Relaxed surfaces of CuCoO2 (R-3m)

Miller indices refer to the conventional cell with roughly a = 2.8 Å, c = 16.9 Å. A slab's termination, or an adsorbate's site, needn't be the most stable one. Unless it was free, the lattice is the bulk crystal's, which may come from another functional.

A (01-12) slab (4 Co, 4 Cu and 8 O atoms), relaxed in r2SCAN:
16
Lattice="2.8324 0 0 0 5.8587 0 0 0 22.2333" pbc="T T F"
O 0 2.774 7.161
Co 1.416 1.69 7.646
Cu 0 4.506 7.69
O 0 0.448 8.063
O 1.416 2.037 9.455
Co 0 0.879 9.934
Cu 1.416 3.827 9.9
O 1.416 5.582 10.449
O 0 1.343 11.784
Co 1.416 0.187 12.299
Cu 0 3.097 12.334
O 0 4.887 12.778
O 1.416 0.618 14.171
Cu 1.416 2.419 14.544
Co 0 5.235 14.588
O 1.416 4.15 15.072

A (01-12) slab with O added as an adsorbate (8 Co, 8 Cu and 17 O atoms, net moment 2 μB), relaxed in r2SCAN with the first 16 atoms held:
33
Lattice="5.6649 0 0 0 5.8587 0 0 0 22.2333" pbc="T T F"
O 0 2.774 5.911
O 2.832 2.774 5.911
Co 1.416 1.69 6.396
Co 4.249 1.69 6.396
Cu 0 4.506 6.44
Cu 2.832 4.506 6.44
O 0 0.448 6.813
O 2.832 0.448 6.813
O 1.416 2.037 8.205
O 4.249 2.037 8.205
Cu 1.416 3.827 8.65
Cu 4.249 3.827 8.65
Co 0 0.879 8.684
Co 2.832 0.879 8.684
O 1.416 5.582 9.199
O 4.249 5.582 9.199
O 0.001 1.357 10.538
O 2.834 1.35 10.525
Co 4.252 0.187 11.05
Cu 2.86 3.115 11.016
Cu 5.636 3.131 11.045
Co 1.415 0.191 11.052
O 2.836 4.878 11.511
O 5.657 4.888 11.58
O 1.482 0.654 12.862
O 4.228 0.679 12.874
Cu 4.234 2.499 13.339
Co 2.848 5.258 13.358
Co 0.056 5.428 13.517
O 1.39 4.163 13.859
O 4.258 4.234 13.932
Cu 0.999 2.278 13.996
O 0.159 0.731 14.812

A (01-12) slab with O added as an adsorbate (8 Co, 8 Cu and 17 O atoms), relaxed in r2SCAN with the first 16 atoms held:
33
Lattice="5.6649 0 0 0 5.8587 0 0 0 22.2333" pbc="T T F"
O 0 2.774 5.911
O 2.832 2.774 5.911
Co 1.416 1.69 6.396
Co 4.249 1.69 6.396
Cu 0 4.506 6.44
Cu 2.832 4.506 6.44
O 0 0.448 6.813
O 2.832 0.448 6.813
O 1.416 2.037 8.205
O 4.249 2.037 8.205
Cu 1.416 3.827 8.65
Cu 4.249 3.827 8.65
Co 0 0.879 8.684
Co 2.832 0.879 8.684
O 1.416 5.582 9.199
O 4.249 5.582 9.199
O 0.005 1.34 10.534
O 2.833 1.343 10.538
Co 1.419 0.18 11.046
Co 4.254 0.184 11.048
Cu 5.654 3.105 11.038
Cu 2.846 3.098 11.074
O 5.654 4.882 11.505
O 2.837 4.876 11.55
O 1.442 0.597 12.905
O 4.29 0.613 12.934
Cu 4.267 2.417 13.292
Cu 1.391 2.345 13.414
Co 0.046 5.232 13.37
Co 2.891 5.266 13.363
O 4.258 4.135 13.828
O 1.475 4.152 13.896
O 0.961 4.887 15.025

A (01-12) slab with O added as an adsorbate (8 Co, 8 Cu and 17 O atoms, net moment 1.9 μB), relaxed in r2SCAN with the first 16 atoms held:
33
Lattice="5.6649 0 0 0 5.8587 0 0 0 22.2333" pbc="T T F"
O 0 2.774 5.911
O 2.832 2.774 5.911
Co 1.416 1.69 6.396
Co 4.249 1.69 6.396
Cu 0 4.506 6.44
Cu 2.832 4.506 6.44
O 0 0.448 6.813
O 2.832 0.448 6.813
O 1.416 2.037 8.205
O 4.249 2.037 8.205
Cu 1.416 3.827 8.65
Cu 4.249 3.827 8.65
Co 0 0.879 8.684
Co 2.832 0.879 8.684
O 1.416 5.582 9.199
O 4.249 5.582 9.199
O 0.001 1.349 10.525
O 2.834 1.355 10.54
Co 4.249 0.188 11.049
Cu 2.866 3.134 11.038
Cu 5.632 3.114 11.019
Co 1.419 0.193 11.051
O 0 4.878 11.507
O 2.843 4.887 11.581
O 1.35 0.652 12.868
O 4.274 0.674 12.874
Cu 4.266 2.493 13.343
Co 5.656 5.245 13.358
Co 2.78 5.423 13.511
O 1.444 4.156 13.862
O 4.241 4.228 13.931
Cu 1.84 2.267 14.001
O 2.682 0.726 14.81

A (01-12) slab with OH added as an adsorbate (8 Co, 8 Cu, 1 H and 17 O atoms, net moment 1 μB), relaxed in r2SCAN with the first 16 atoms held:
34
Lattice="5.6649 0 0 0 5.8587 0 0 0 22.2333" pbc="T T F"
O 0 2.774 5.911
O 2.832 2.774 5.911
Co 1.416 1.69 6.396
Co 4.249 1.69 6.396
Cu 0 4.506 6.44
Cu 2.832 4.506 6.44
O 0 0.448 6.813
O 2.832 0.448 6.813
O 1.416 2.037 8.205
O 4.249 2.037 8.205
Cu 1.416 3.827 8.65
Cu 4.249 3.827 8.65
Co 0 0.879 8.684
Co 2.832 0.879 8.684
O 1.416 5.582 9.199
O 4.249 5.582 9.199
O 0 1.35 10.529
O 2.831 1.352 10.528
Co 1.409 0.19 11.048
Cu 0.011 3.12 11.048
Co 4.253 0.192 11.052
Cu 2.823 3.11 11.073
O 2.83 4.899 11.534
O 0.001 4.889 11.557
O 1.408 0.65 12.89
O 4.232 0.661 12.898
Cu 1.392 2.455 13.301
Cu 4.264 2.459 13.275
Co 2.819 5.278 13.335
Co 5.647 5.334 13.467
O 4.242 4.19 13.773
O 1.432 4.182 13.858
O 0.009 0.214 15.087
H 0.454 5.453 15.681

A (01-12) slab with OH added as an adsorbate (8 Co, 8 Cu, 1 H and 17 O atoms, net moment 1 μB), relaxed in r2SCAN with the first 16 atoms held:
34
Lattice="5.6649 0 0 0 5.8587 0 0 0 22.2333" pbc="T T F"
O 0 2.774 5.911
O 2.832 2.774 5.911
Co 1.416 1.69 6.396
Co 4.249 1.69 6.396
Cu 0 4.506 6.44
Cu 2.832 4.506 6.44
O 0 0.448 6.813
O 2.832 0.448 6.813
O 1.416 2.037 8.205
O 4.249 2.037 8.205
Cu 1.416 3.827 8.65
Cu 4.249 3.827 8.65
Co 0 0.879 8.684
Co 2.832 0.879 8.684
O 1.416 5.582 9.199
O 4.249 5.582 9.199
O 2.833 1.344 10.533
O 0 1.353 10.538
Co 1.419 0.192 11.048
Co 4.246 0.191 11.049
Cu 0 3.114 11.066
Cu 2.833 3.086 11.143
O 2.833 4.892 11.546
O 0 4.888 11.564
O 1.434 0.649 12.884
O 4.232 0.649 12.884
Co 2.833 5.298 13.344
Co 0.001 5.305 13.368
Cu 1.471 2.438 13.454
Cu 4.196 2.438 13.454
O 1.443 4.236 13.88
O 4.223 4.236 13.88
O 0.001 1.933 14.718
H 0.002 2.587 15.427

A (01-12) slab with OH added as an adsorbate (8 Co, 8 Cu, 1 H and 17 O atoms, net moment 1 μB), relaxed in r2SCAN with the first 16 atoms held:
34
Lattice="5.6649 0 0 0 5.8587 0 0 0 22.2333" pbc="T T F"
O 0 2.774 5.911
O 2.832 2.774 5.911
Co 1.416 1.69 6.396
Co 4.249 1.69 6.396
Cu 0 4.506 6.44
Cu 2.832 4.506 6.44
O 0 0.448 6.813
O 2.832 0.448 6.813
O 1.416 2.037 8.205
O 4.249 2.037 8.205
Cu 1.416 3.827 8.65
Cu 4.249 3.827 8.65
Co 0 0.879 8.684
Co 2.832 0.879 8.684
O 1.416 5.582 9.199
O 4.249 5.582 9.199
O 2.832 1.35 10.537
O 5.663 1.35 10.526
Co 1.415 0.192 11.044
Cu 2.863 3.119 11.044
Cu 5.639 3.118 11.009
Co 4.246 0.191 11.052
O 5.662 4.883 11.506
O 2.841 4.877 11.575
O 1.375 0.65 12.858
O 4.262 0.675 12.905
Cu 4.268 2.494 13.315
Co 5.658 5.251 13.355
Co 2.785 5.383 13.424
O 1.428 4.138 13.822
Cu 1.776 2.309 13.931
O 4.25 4.225 13.902
O 2.462 0.693 14.954
H 3.186 0.783 15.582

A (01-12) slab (8 Co, 8 Cu and 16 O atoms), relaxed in HSE06+D4 with the first 16 atoms held:
32
Lattice="5.6649 0 0 0 5.8587 0 0 0 22.2333" pbc="T T F"
O 0 2.774 5.911
O 2.832 2.774 5.911
Co 1.416 1.69 6.396
Co 4.249 1.69 6.396
Cu 0 4.506 6.44
Cu 2.832 4.506 6.44
O 0 0.448 6.813
O 2.832 0.448 6.813
O 1.416 2.037 8.205
O 4.249 2.037 8.205
Cu 1.416 3.827 8.65
Cu 4.249 3.827 8.65
Co 0 0.879 8.684
Co 2.832 0.879 8.684
O 1.416 5.582 9.199
O 4.249 5.582 9.199
O 0 1.327 10.517
O 2.832 1.327 10.517
Co 1.416 0.182 11.024
Co 4.249 0.182 11.024
Cu 0 3.093 11.042
Cu 2.832 3.093 11.042
O 0 4.888 11.496
O 2.832 4.888 11.496
O 1.416 0.581 12.887
O 4.249 0.581 12.887
Cu 1.416 2.378 13.313
Cu 4.249 2.378 13.313
Co 0 5.212 13.287
Co 2.832 5.212 13.287
O 1.416 4.138 13.772
O 4.249 4.138 13.772

A (01-12) slab with O added as an adsorbate (8 Co, 8 Cu and 17 O atoms, net moment 2 μB), relaxed in HSE06+D4 with the first 16 atoms held:
33
Lattice="5.6649 0 0 0 5.8587 0 0 0 22.2333" pbc="T T F"
O 0 2.774 5.911
O 2.832 2.774 5.911
Co 1.416 1.69 6.396
Co 4.249 1.69 6.396
Cu 0 4.506 6.44
Cu 2.832 4.506 6.44
O 0 0.448 6.813
O 2.832 0.448 6.813
O 1.416 2.037 8.205
O 4.249 2.037 8.205
Cu 1.416 3.827 8.65
Cu 4.249 3.827 8.65
Co 0 0.879 8.684
Co 2.832 0.879 8.684
O 1.416 5.582 9.199
O 4.249 5.582 9.199
O 0 1.325 10.514
O 2.83 1.336 10.527
Co 1.416 0.181 11.026
Co 4.247 0.175 11.027
Cu 2.844 3.119 11.02
Cu 5.661 3.098 10.99
O 2.838 4.89 11.548
O 5.662 4.871 11.48
O 1.354 0.606 12.859
O 4.275 0.61 12.858
Co 5.643 5.201 13.312
Cu 4.314 2.43 13.352
Co 2.784 5.36 13.443
O 1.441 4.083 13.784
O 4.235 4.197 13.873
Cu 1.823 2.178 13.981
O 2.699 0.69 14.762

A (01-12) slab with OH added as an adsorbate (8 Co, 8 Cu, 1 H and 17 O atoms, net moment 1 μB), relaxed in HSE06+D4 with the first 16 atoms held:
34
Lattice="5.6649 0 0 0 5.8587 0 0 0 22.2333" pbc="T T F"
O 0 2.774 5.911
O 2.832 2.774 5.911
Co 1.416 1.69 6.396
Co 4.249 1.69 6.396
Cu 0 4.506 6.44
Cu 2.832 4.506 6.44
O 0 0.448 6.813
O 2.832 0.448 6.813
O 1.416 2.037 8.205
O 4.249 2.037 8.205
Cu 1.416 3.827 8.65
Cu 4.249 3.827 8.65
Co 0 0.879 8.684
Co 2.832 0.879 8.684
O 1.416 5.582 9.199
O 4.249 5.582 9.199
O 2.832 1.327 10.513
O 5.664 1.332 10.517
Co 1.41 0.181 11.022
Co 4.252 0.181 11.027
Cu 0.009 3.114 11.014
Cu 2.831 3.1 11.014
O 0.003 4.89 11.536
O 2.828 4.888 11.479
O 1.41 0.609 12.866
O 4.233 0.619 12.88
Cu 1.407 2.415 13.332
Cu 4.27 2.413 13.306
Co 2.824 5.256 13.294
Co 5.65 5.308 13.428
O 4.265 4.18 13.731
O 1.436 4.178 13.829
O 0.019 0.132 15.04
H 0.556 5.393 15.573
